Relaxed structures from a DFT study of Pt on Si's site in SiC (P63mc)

They can include metastable forms and reference structures, such as a clean host or a free molecule. Learned potentials proposed many of the starting structures, and made any amorphous part.

A periodic cell (C200PtSi199, charge +1, net moment 1 μB), relaxed in r2SCAN:
400
Lattice="15.3894 0 0 -7.6947 13.3276 0 0 0 20.1543" pbc="T T T"
Si 7.694 7.997 -0.001
C 6.052 0.06 1.815
C 9.337 0.06 1.815
C -0.001 10.542 1.814
C -0.001 0.003 1.886
C 3.066 0.006 1.883
C 12.322 0.006 1.883
C -1.538 2.667 1.888
C 1.537 2.667 1.888
C 4.605 2.673 1.883
C 7.694 2.671 1.889
C 10.783 2.673 1.883
C -3.076 5.33 1.886
C -0.001 5.33 1.888
C 3.075 5.33 1.886
C 6.155 5.333 1.889
C 9.233 5.333 1.889
C -1.54 7.984 1.883
C 1.539 7.984 1.883
C 4.618 7.996 1.889
C 7.694 7.997 1.889
C 10.771 7.996 1.889
C -3.083 10.66 1.889
C 3.082 10.66 1.889
C 6.157 10.662 1.889
C 9.232 10.662 1.889
Si -0.001 1.779 2.521
Si 3.07 1.781 2.524
Si 6.151 1.817 2.537
Si 9.237 1.817 2.537
Si 12.318 1.781 2.524
Si -1.538 4.442 2.521
Si 1.537 4.442 2.521
Si 4.617 4.452 2.524
Si 7.694 4.453 2.523
Si 10.772 4.452 2.524
Si -3.087 7.104 2.524
Si -0.001 7.101 2.524
Si 3.086 7.104 2.524
Si 6.157 7.11 2.522
Si 9.231 7.11 2.522
Si -4.626 9.769 2.523
Si -1.571 9.751 2.536
Si 1.57 9.751 2.536
Si 4.625 9.769 2.523
Si 7.694 9.772 2.522
Si -6.164 12.434 2.524
Si -3.115 12.423 2.537
Pt 0 12.439 2.51
Si 3.114 12.423 2.537
Si 6.163 12.434 2.524
C -0.001 1.778 4.416
C 3.077 1.778 4.417
C 6.154 1.778 4.422
C 9.235 1.778 4.422
C 12.312 1.778 4.417
C -1.539 4.443 4.416
C 1.538 4.443 4.416
C 4.616 4.444 4.417
C 7.694 4.443 4.417
C 10.772 4.444 4.417
C -3.079 7.108 4.416
C -0.001 7.108 4.417
C 3.078 7.108 4.416
C 6.155 7.109 4.416
C 9.233 7.109 4.416
C -4.617 9.774 4.417
C -1.539 9.773 4.422
C 1.538 9.773 4.422
C 4.616 9.774 4.417
C 7.694 9.774 4.416
C -6.157 12.439 4.417
C -3.08 12.441 4.422
C 3.078 12.441 4.422
C 6.156 12.439 4.417
C -0.001 12.441 4.594
Si -0.001 0.002 5.042
Si 3.071 0.003 5.046
Si 12.317 0.003 5.046
Si -1.538 2.667 5.042
Si 1.536 2.667 5.042
Si 4.611 2.67 5.046
Si 10.778 2.67 5.046
Si -3.077 5.331 5.042
Si -0.001 5.329 5.042
Si 3.076 5.331 5.042
Si 6.155 5.333 5.043
Si 9.233 5.333 5.043
Si -1.54 7.991 5.046
Si 1.539 7.991 5.046
Si 4.618 7.996 5.043
Si 7.694 7.997 5.042
Si 10.771 7.996 5.043
Si 6.157 10.662 5.043
Si 9.232 10.662 5.043
Si 6.135 0.012 5.079
Si 9.253 0.012 5.079
Si 7.694 2.67 5.05
Si -0.001 10.64 5.078
Si -3.082 10.661 5.05
Si 3.08 10.661 5.05
C -0.001 0 6.929
C 3.075 0.001 6.932
C 12.313 0.001 6.932
C -1.539 2.666 6.929
C 1.538 2.666 6.929
C 4.615 2.667 6.932
C 7.694 2.666 6.933
C 10.774 2.667 6.932
C -3.078 5.332 6.929
C -0.001 5.331 6.929
C 3.077 5.332 6.929
C 6.155 5.332 6.929
C 9.233 5.332 6.929
C -4.617 7.997 6.929
C -1.54 7.995 6.932
C 1.539 7.995 6.932
C 4.616 7.997 6.929
C 7.694 7.997 6.929
C -6.156 10.663 6.929
C -3.079 10.663 6.933
C 3.077 10.663 6.933
C 6.155 10.663 6.929
C 6.145 0.007 6.957
C 9.244 0.007 6.957
C -0.001 10.651 6.956
Si 1.536 0.89 7.562
Si 4.607 0.894 7.575
Si 7.694 0.892 7.573
Si 10.781 0.894 7.575
Si 13.852 0.89 7.562
Si -0.001 3.555 7.561
Si 3.075 3.556 7.562
Si 6.154 3.556 7.564
Si 9.234 3.556 7.564
Si 12.313 3.556 7.562
Si -1.54 6.218 7.562
Si 1.539 6.218 7.562
Si 4.616 6.22 7.561
Si 7.694 6.221 7.561
Si 10.772 6.22 7.561
Si -3.079 8.884 7.564
Si -0.001 8.875 7.575
Si 3.078 8.884 7.564
Si 6.156 8.885 7.561
Si 9.233 8.885 7.561
Si -1.542 11.55 7.573
Si 1.541 11.55 7.573
Si -4.62 11.551 7.564
Si 4.618 11.551 7.564
Si 7.694 11.551 7.561
C 1.537 0.889 9.456
C 4.612 0.891 9.464
C 7.694 0.89 9.462
C 10.776 0.891 9.464
C 13.851 0.889 9.456
C -0.001 3.554 9.455
C 3.077 3.555 9.456
C 6.155 3.555 9.457
C 9.234 3.555 9.457
C 12.312 3.555 9.456
C -1.54 6.219 9.455
C 1.538 6.219 9.455
C 4.616 6.22 9.455
C 7.694 6.22 9.455
C 10.772 6.22 9.455
C -3.078 8.885 9.456
C -0.001 8.881 9.463
C 3.077 8.885 9.456
C 6.155 8.885 9.455
C 9.233 8.885 9.455
C -4.618 11.551 9.456
C -1.54 11.551 9.462
C 1.539 11.551 9.462
C 4.617 11.551 9.456
C 7.694 11.551 9.455
Si -0.001 0 10.079
Si 3.075 0.001 10.082
Si 6.153 0.001 10.083
Si 9.235 0.001 10.083
Si 12.314 0.001 10.082
Si -1.539 2.666 10.079
Si 1.538 2.666 10.079
Si 4.615 2.668 10.082
Si 7.694 2.668 10.081
Si 10.774 2.668 10.082
Si -3.079 5.332 10.079
Si -0.001 5.331 10.079
Si 3.077 5.332 10.079
Si 6.155 5.332 10.079
Si 9.233 5.332 10.079
Si -4.618 7.997 10.079
Si -1.541 7.995 10.082
Si 1.54 7.995 10.082
Si 4.617 7.997 10.079
Si 7.694 7.997 10.078
Si -6.157 10.662 10.079
Si -3.08 10.662 10.081
Si -0.001 10.661 10.083
Si 3.079 10.662 10.081
Si 6.156 10.662 10.079
C -0.001 0 11.967
C 3.076 0 11.968
C 6.154 0.001 11.969
C 9.234 0.001 11.969
C 12.312 0 11.968
C -1.539 2.666 11.967
C 1.538 2.666 11.967
C 4.616 2.667 11.968
C 7.694 2.667 11.968
C 10.772 2.667 11.968
C -3.079 5.332 11.966
C -0.001 5.331 11.967
C 3.077 5.332 11.966
C 6.155 5.332 11.966
C 9.233 5.332 11.966
C -4.618 7.997 11.966
C -1.54 7.996 11.968
C 1.539 7.996 11.968
C 4.617 7.997 11.966
C 7.694 7.997 11.967
C -6.157 10.662 11.966
C -3.08 10.662 11.968
C -0.001 10.662 11.969
C 3.078 10.662 11.968
C 6.156 10.662 11.966
Si -0.001 1.777 12.596
Si 3.077 1.778 12.596
Si 6.155 1.779 12.596
Si 9.233 1.779 12.596
Si 12.312 1.778 12.596
Si -1.54 4.443 12.596
Si 1.538 4.443 12.596
Si 4.616 4.444 12.596
Si 7.694 4.445 12.596
Si 10.772 4.444 12.596
Si -3.08 7.108 12.596
Si -0.001 7.108 12.596
Si 3.079 7.108 12.596
Si 6.156 7.109 12.596
Si 9.233 7.109 12.596
Si -4.619 9.773 12.596
Si -1.54 9.773 12.596
Si 1.539 9.773 12.596
Si 4.618 9.773 12.596
Si 7.694 9.774 12.596
Si -6.158 12.439 12.596
Si -3.08 12.439 12.596
Si -0.001 12.44 12.595
Si 3.079 12.439 12.596
Si 6.156 12.439 12.596
C -0.001 1.777 14.492
C 3.077 1.778 14.491
C 6.155 1.779 14.49
C 9.233 1.779 14.49
C 12.311 1.778 14.491
C -1.54 4.443 14.492
C 1.539 4.443 14.492
C 4.617 4.445 14.491
C 7.694 4.445 14.491
C 10.772 4.445 14.491
C -3.08 7.108 14.491
C -0.001 7.108 14.491
C 3.079 7.108 14.491
C 6.156 7.109 14.492
C 9.233 7.109 14.492
C -4.619 9.773 14.491
C -1.541 9.773 14.49
C 1.539 9.773 14.49
C 4.618 9.773 14.491
C 7.694 9.773 14.492
C -6.158 12.438 14.491
C -3.08 12.439 14.49
C -0.001 12.44 14.49
C 3.078 12.439 14.49
C 6.156 12.438 14.491
Si -0.001 0 15.113
Si 3.075 0 15.109
Si 6.154 0.001 15.107
Si 9.234 0.001 15.107
Si 12.313 0 15.109
Si -1.539 2.666 15.112
Si 1.538 2.666 15.112
Si 4.616 2.668 15.109
Si 7.694 2.668 15.109
Si 10.772 2.668 15.109
Si -3.079 5.332 15.113
Si -0.001 5.331 15.112
Si 3.078 5.332 15.113
Si 6.155 5.332 15.113
Si 9.233 5.332 15.113
Si -1.541 7.995 15.109
Si 1.54 7.995 15.109
Si 4.617 7.997 15.113
Si 7.694 7.997 15.114
Si 10.771 7.997 15.113
Si -6.157 10.662 15.113
Si -3.081 10.661 15.109
Si -0.001 10.661 15.107
Si 3.08 10.661 15.109
Si 6.156 10.662 15.113
C -0.001 0 17.003
C 3.074 -0.001 16.999
C 6.153 0.001 16.998
C 9.235 0.001 16.998
C 12.314 -0.001 16.999
C -1.539 2.666 17.003
C 1.538 2.666 17.003
C 4.616 2.669 16.999
C 7.694 2.669 16.999
C 10.773 2.669 16.999
C -3.079 5.332 17.003
C -0.001 5.331 17.003
C 3.078 5.332 17.003
C 6.155 5.332 17.004
C 9.233 5.332 17.004
C -4.618 7.997 17.004
C -1.542 7.995 16.999
C 1.541 7.995 16.999
C 4.617 7.997 17.004
C 7.694 7.997 17.005
C -6.157 10.662 17.004
C -3.081 10.661 16.999
C -0.001 10.66 16.997
C 3.08 10.661 16.999
C 6.156 10.662 17.004
Si 1.537 0.89 17.63
Si 4.61 0.893 17.615
Si 7.694 0.894 17.616
Si 10.779 0.893 17.615
Si 13.851 0.89 17.63
Si -0.001 3.554 17.632
Si 3.076 3.555 17.63
Si 6.155 3.556 17.629
Si 9.233 3.556 17.629
Si 12.312 3.555 17.63
Si -1.54 6.218 17.63
Si 1.539 6.218 17.63
Si 4.616 6.22 17.632
Si 7.694 6.221 17.633
Si 10.772 6.22 17.632
Si -3.08 8.884 17.629
Si -0.001 8.877 17.615
Si 3.079 8.884 17.629
Si 6.156 8.885 17.633
Si 9.233 8.885 17.633
Si -1.544 11.548 17.615
Si 1.543 11.548 17.615
Si -4.619 11.55 17.629
Si 4.618 11.55 17.629
Si 7.694 11.551 17.632
C 1.537 0.89 19.528
C 4.604 0.896 19.509
C 7.694 0.894 19.515
C 10.785 0.896 19.509
C 13.852 0.89 19.528
C -0.001 3.554 19.53
C 3.076 3.555 19.528
C 6.155 3.554 19.529
C 9.233 3.554 19.529
C 12.313 3.555 19.528
C -1.54 6.218 19.528
C 1.539 6.218 19.528
C 4.616 6.22 19.53
C 7.694 6.22 19.531
C 10.772 6.22 19.53
C -3.079 8.885 19.529
C -0.001 8.87 19.509
C 3.077 8.885 19.529
C 6.155 8.885 19.531
C 9.233 8.885 19.531
C -1.544 11.548 19.514
C 1.543 11.548 19.514
C -4.618 11.551 19.529
C 4.616 11.551 19.529
C 7.694 11.551 19.53
Si -0.001 0 20.149
Si 3.074 0.001 20.143
Si 6.15 0.003 20.095
Si 9.239 0.003 20.094
Si 12.315 0.001 20.143
Si 4.614 2.669 20.143
Si 7.694 2.669 20.147
Si 10.774 2.669 20.143
Si -3.079 5.332 20.149
Si 3.078 5.332 20.149
Si -1.541 7.993 20.143
Si 1.54 7.993 20.143
Si -3.081 10.661 20.147
Si -0.001 10.655 20.094
Si 3.08 10.661 20.146
Si -1.539 2.666 20.151
Si 1.538 2.666 20.151
Si -0.001 5.33 20.151
Si 6.155 5.333 20.152
Si 9.233 5.333 20.152
Si 4.618 7.996 20.152
Si 10.77 7.996 20.152
Si 6.157 10.662 20.152
Si 9.232 10.662 20.152

A periodic cell (C200PtSi199, net moment 2 μB), relaxed in r2SCAN:
400
Lattice="15.3894 0 0 -7.6947 13.3276 0 0 0 20.1543" pbc="T T T"
Si -0.001 0.001 -0.001
Si 12.312 0.001 -0.001
Si -1.539 2.667 0
Si 1.538 2.667 -0.001
Si 10.773 2.667 -0.001
Si -3.078 5.332 -0.001
Si 0 5.332 -0.001
Si -1.539 7.997 -0.001
Si 6.155 10.663 -0.002
C -0.001 0.002 1.888
C 3.074 0.002 1.883
C 6.155 0.002 1.883
C 9.237 0.003 1.883
C 12.312 0.002 1.888
C -1.539 2.668 1.889
C 1.538 2.667 1.888
C 4.613 2.668 1.881
C 7.698 2.668 1.881
C 10.773 2.667 1.888
C -3.078 5.333 1.889
C -0.001 5.333 1.889
C 3.077 5.332 1.887
C 6.155 5.332 1.886
C 9.234 5.332 1.887
C -1.539 7.998 1.888
C 1.539 7.994 1.883
C 4.617 7.997 1.886
C 7.694 7.997 1.886
C 10.771 7.994 1.883
C -3.08 10.662 1.884
C 0.002 10.662 1.884
C 3.082 10.664 1.882
C 6.155 10.664 1.887
C 9.229 10.664 1.882
Si -0.001 1.779 2.519
Si 3.076 1.779 2.516
Si 6.155 1.785 2.503
Si 9.234 1.779 2.516
Si 12.312 1.779 2.519
Si -1.539 4.445 2.52
Si 1.538 4.444 2.519
Si 4.616 4.444 2.516
Si 7.695 4.444 2.516
Si 10.773 4.444 2.519
Si -3.078 7.111 2.518
Si 0 7.111 2.518
Si 3.078 7.108 2.516
Si 6.155 7.108 2.517
Si 9.232 7.108 2.516
Si -4.624 9.771 2.507
Si -1.539 9.775 2.516
Si 1.546 9.771 2.507
Si 4.618 9.774 2.516
Si 7.693 9.774 2.516
Si -6.158 12.44 2.517
Si -3.083 12.441 2.508
Si 0.005 12.441 2.508
Si 3.079 12.44 2.517
Si 6.155 12.44 2.519
C -0.001 1.779 4.415
C 3.076 1.779 4.413
C 6.155 1.794 4.39
C 9.235 1.779 4.413
C 12.312 1.779 4.415
C -1.539 4.446 4.416
C 1.538 4.445 4.415
C 4.616 4.445 4.412
C 7.695 4.445 4.412
C 10.773 4.445 4.415
C -3.078 7.113 4.416
C -0.001 7.113 4.416
C 3.08 7.107 4.412
C 6.155 7.107 4.413
C 9.231 7.107 4.412
C -4.633 9.768 4.392
C -1.539 9.78 4.414
C 1.555 9.768 4.392
C 4.62 9.773 4.411
C 7.691 9.773 4.411
C -6.158 12.44 4.413
C -3.086 12.444 4.4
C 0.007 12.444 4.4
C 3.08 12.44 4.413
C 6.155 12.44 4.415
Si -0.002 0.002 5.038
Si 3.074 0.002 5.035
Si 6.155 0.007 4.987
Si 9.237 0.002 5.035
Si 12.313 0.002 5.038
Si -1.539 2.669 5.038
Si 1.537 2.669 5.037
Si 4.616 2.668 5.03
Si 7.695 2.668 5.03
Si 10.774 2.669 5.037
Si -3.078 5.336 5.038
Si -0.001 5.336 5.038
Si 3.078 5.332 5.035
Si 6.155 5.331 5.036
Si 9.233 5.332 5.035
Si -1.539 8.006 5.04
Si 1.543 7.999 5.031
Si 4.618 7.997 5.036
Si 7.693 7.997 5.036
Si 10.768 7.999 5.031
Si -3.094 10.666 5.011
Si 0.015 10.666 5.011
Si 3.084 10.662 5.035
Si 6.155 10.662 5.037
Si 9.227 10.662 5.035
C 6.156 0.128 6.842
C 3.064 0.003 6.926
C 9.247 0.003 6.926
C 12.316 0.004 6.928
C 15.385 0.004 6.928
C -1.539 2.67 6.928
C 1.535 2.67 6.928
C 4.613 2.676 6.923
C 7.698 2.676 6.923
C 10.776 2.67 6.928
C -3.077 5.337 6.928
C -0.002 5.337 6.928
C 3.08 5.332 6.925
C 6.155 5.33 6.926
C 9.231 5.332 6.925
C -1.539 8.01 6.933
C 1.554 7.988 6.923
C 4.62 7.994 6.926
C 7.691 7.994 6.926
C 10.757 7.988 6.923
C -3.246 10.612 6.867
C 0.168 10.612 6.867
C 3.112 10.662 6.926
C 6.155 10.662 6.926
C 9.199 10.662 6.926
Pt -1.539 11.542 7.533
Si 1.531 0.894 7.559
Si 4.593 0.895 7.561
Si 7.718 0.895 7.561
Si 10.78 0.894 7.559
Si 13.85 0.894 7.559
Si -0.002 3.559 7.559
Si 3.072 3.558 7.559
Si 6.155 3.555 7.558
Si 9.239 3.558 7.559
Si 12.313 3.559 7.559
Si -1.539 6.227 7.56
Si 1.541 6.216 7.56
Si 4.618 6.219 7.557
Si 7.693 6.219 7.557
Si 10.77 6.216 7.56
Si -3.096 8.874 7.569
Si 0.017 8.874 7.569
Si 3.088 8.887 7.559
Si 6.155 8.885 7.557
Si 9.223 8.887 7.559
Si -4.662 11.558 7.569
Si 1.584 11.558 7.569
Si 4.63 11.554 7.56
Si 7.681 11.554 7.56
C 1.538 0.89 9.455
C 4.618 0.883 9.453
C 7.693 0.883 9.453
C 10.773 0.89 9.455
C 13.85 0.891 9.455
C -0.001 3.556 9.455
C 3.078 3.553 9.454
C 6.155 3.552 9.453
C 9.233 3.553 9.454
C 12.312 3.556 9.455
C -1.539 6.223 9.456
C 1.541 6.219 9.455
C 4.617 6.218 9.453
C 7.694 6.218 9.453
C 10.77 6.218 9.455
C -3.084 8.885 9.461
C 0.006 8.885 9.461
C 3.081 8.885 9.455
C 6.155 8.885 9.454
C 9.23 8.885 9.455
C -4.626 11.549 9.461
C 1.548 11.549 9.461
C 4.62 11.552 9.456
C 7.691 11.552 9.456
C -1.539 11.53 9.632
Si -0.001 0.001 10.079
Si 6.155 0.001 10.1
Si 12.312 0.001 10.079
Si -1.539 2.667 10.078
Si 1.538 2.666 10.078
Si 4.617 2.663 10.077
Si 7.694 2.663 10.077
Si 10.773 2.666 10.078
Si -3.078 5.333 10.078
Si 0 5.333 10.078
Si 3.079 5.33 10.078
Si 6.155 5.329 10.077
Si 9.232 5.33 10.078
Si -1.539 8.001 10.082
Si 1.544 7.995 10.081
Si 4.618 7.995 10.078
Si 7.693 7.995 10.078
Si 10.767 7.995 10.081
Si -3.095 10.655 10.109
Si 0.017 10.655 10.109
Si 3.083 10.661 10.083
Si 6.155 10.662 10.08
Si 9.228 10.661 10.083
Si -4.619 13.325 10.081
Si 1.54 13.325 10.081
C -0.001 0 11.968
C 3.077 -0.001 11.97
C 6.155 0.007 11.988
C 9.234 -0.001 11.97
C 12.312 0 11.968
C -1.539 2.666 11.967
C 1.538 2.666 11.967
C 4.617 2.664 11.967
C 7.694 2.664 11.967
C 10.773 2.666 11.967
C -3.078 5.332 11.967
C 0 5.332 11.967
C 3.078 5.33 11.967
C 6.155 5.329 11.966
C 9.233 5.33 11.967
C -1.539 7.998 11.97
C 1.542 7.995 11.97
C 4.618 7.995 11.968
C 7.693 7.995 11.968
C 10.769 7.995 11.97
C -3.092 10.654 11.996
C 0.014 10.654 11.996
C 3.082 10.66 11.972
C 6.155 10.661 11.969
C 9.229 10.66 11.972
Si -0.001 1.777 12.597
Si 3.077 1.777 12.598
Si 6.155 1.781 12.606
Si 9.234 1.777 12.598
Si 12.312 1.777 12.597
Si -1.539 4.443 12.597
Si 1.539 4.442 12.597
Si 4.616 4.441 12.597
Si 7.695 4.441 12.597
Si 10.772 4.442 12.597
Si -3.079 7.109 12.599
Si 0.001 7.109 12.599
Si 3.079 7.106 12.599
Si 6.155 7.106 12.597
Si 9.232 7.106 12.599
Si -4.626 9.768 12.612
Si -1.539 9.773 12.607
Si 1.547 9.768 12.612
Si 4.619 9.772 12.6
Si 7.692 9.772 12.6
Si -6.157 12.438 12.599
Si -3.08 12.437 12.606
Si 0.002 12.437 12.606
Si 3.079 12.438 12.599
Si 6.155 12.439 12.598
C -0.001 1.777 14.493
C 3.077 1.777 14.494
C 6.155 1.78 14.499
C 9.234 1.777 14.494
C 12.312 1.777 14.493
C -1.539 4.443 14.493
C 1.539 4.443 14.493
C 4.616 4.442 14.492
C 7.695 4.442 14.492
C 10.772 4.443 14.493
C -3.079 7.108 14.494
C 0 7.108 14.494
C 3.079 7.107 14.494
C 6.155 7.107 14.493
C 9.232 7.107 14.494
C -4.622 9.77 14.503
C -1.539 9.773 14.5
C 1.544 9.77 14.503
C 4.618 9.772 14.495
C 7.693 9.772 14.495
C -6.157 12.438 14.495
C -3.079 12.439 14.5
C 0.001 12.439 14.5
C 3.078 12.438 14.495
C 6.155 12.439 14.493
Si -0.001 0 15.116
Si 3.077 0 15.118
Si 6.155 0.001 15.119
Si 9.234 0 15.118
Si 12.312 0 15.116
Si -1.539 2.666 15.116
Si 1.538 2.666 15.115
Si 4.616 2.666 15.118
Si 7.695 2.666 15.118
Si 10.773 2.666 15.115
Si -3.078 5.331 15.116
Si 0 5.331 15.116
Si 3.078 5.33 15.116
Si 6.155 5.33 15.115
Si 9.233 5.33 15.116
Si -1.539 7.996 15.118
Si 1.54 7.994 15.12
Si 4.617 7.996 15.116
Si 7.694 7.996 15.116
Si 10.771 7.994 15.12
Si -3.08 10.661 15.119
Si 0.002 10.661 15.119
Si 3.08 10.661 15.12
Si 6.155 10.662 15.117
Si 9.231 10.661 15.12
C -0.001 0.001 17.005
C 3.076 0.001 17.006
C 6.155 0 17.006
C 9.235 0.001 17.006
C 12.312 0.001 17.005
C -1.539 2.666 17.005
C 1.538 2.666 17.004
C 4.616 2.666 17.006
C 7.695 2.666 17.006
C 10.773 2.666 17.004
C -3.078 5.331 17.005
C -0.001 5.331 17.005
C 3.078 5.331 17.004
C 6.155 5.331 17.004
C 9.233 5.331 17.004
C -1.539 7.996 17.006
C 1.539 7.995 17.007
C 4.617 7.996 17.005
C 7.694 7.996 17.005
C 10.772 7.995 17.007
C -3.079 10.662 17.007
C 0 10.662 17.007
C 3.079 10.663 17.007
C 6.155 10.663 17.005
C 9.232 10.663 17.007
Si 1.538 0.889 17.635
Si 4.616 0.889 17.634
Si 7.695 0.889 17.634
Si 10.773 0.889 17.635
Si 13.85 0.889 17.635
Si -0.001 3.554 17.635
Si 3.077 3.554 17.634
Si 6.155 3.554 17.634
Si 9.234 3.554 17.634
Si 12.312 3.554 17.635
Si -1.539 6.219 17.636
Si 1.539 6.218 17.635
Si 4.616 6.219 17.634
Si 7.694 6.219 17.634
Si 10.772 6.218 17.635
Si -3.078 8.884 17.636
Si 0 8.884 17.636
Si 3.078 8.885 17.635
Si 6.155 8.885 17.635
Si 9.233 8.885 17.635
Si -4.618 11.551 17.635
Si -1.539 11.55 17.635
Si 1.54 11.551 17.635
Si 4.618 11.552 17.635
Si 7.693 11.552 17.635
C 1.537 0.89 19.529
C 4.616 0.889 19.529
C 7.695 0.889 19.529
C 10.774 0.89 19.529
C 13.85 0.89 19.531
C -0.001 3.555 19.531
C 3.076 3.555 19.529
C 6.155 3.555 19.529
C 9.235 3.555 19.529
C 12.312 3.555 19.531
C -1.539 6.22 19.531
C 1.538 6.219 19.529
C 4.616 6.22 19.53
C 7.695 6.22 19.53
C 10.772 6.219 19.529
C -3.078 8.885 19.53
C 0 8.885 19.53
C 3.078 8.885 19.53
C 6.155 8.886 19.53
C 9.233 8.885 19.53
C -4.618 11.552 19.529
C -1.539 11.551 19.529
C 1.54 11.552 19.529
C 4.618 11.553 19.529
C 7.693 11.553 19.529
Si 6.155 0.001 20.149
Si 4.615 2.667 20.149
Si 7.696 2.667 20.149
Si -6.158 10.664 20.15
Si 3.08 10.664 20.15
Si 3.076 0.001 20.15
Si 9.235 0.001 20.15
Si 3.077 5.331 20.152
Si 6.155 5.331 20.152
Si 9.234 5.331 20.152
Si -4.617 7.995 20.15
Si 1.539 7.995 20.15
Si 4.617 7.997 20.152
Si 7.694 7.997 20.152
Si -3.079 10.662 20.15
Si 0 10.662 20.15
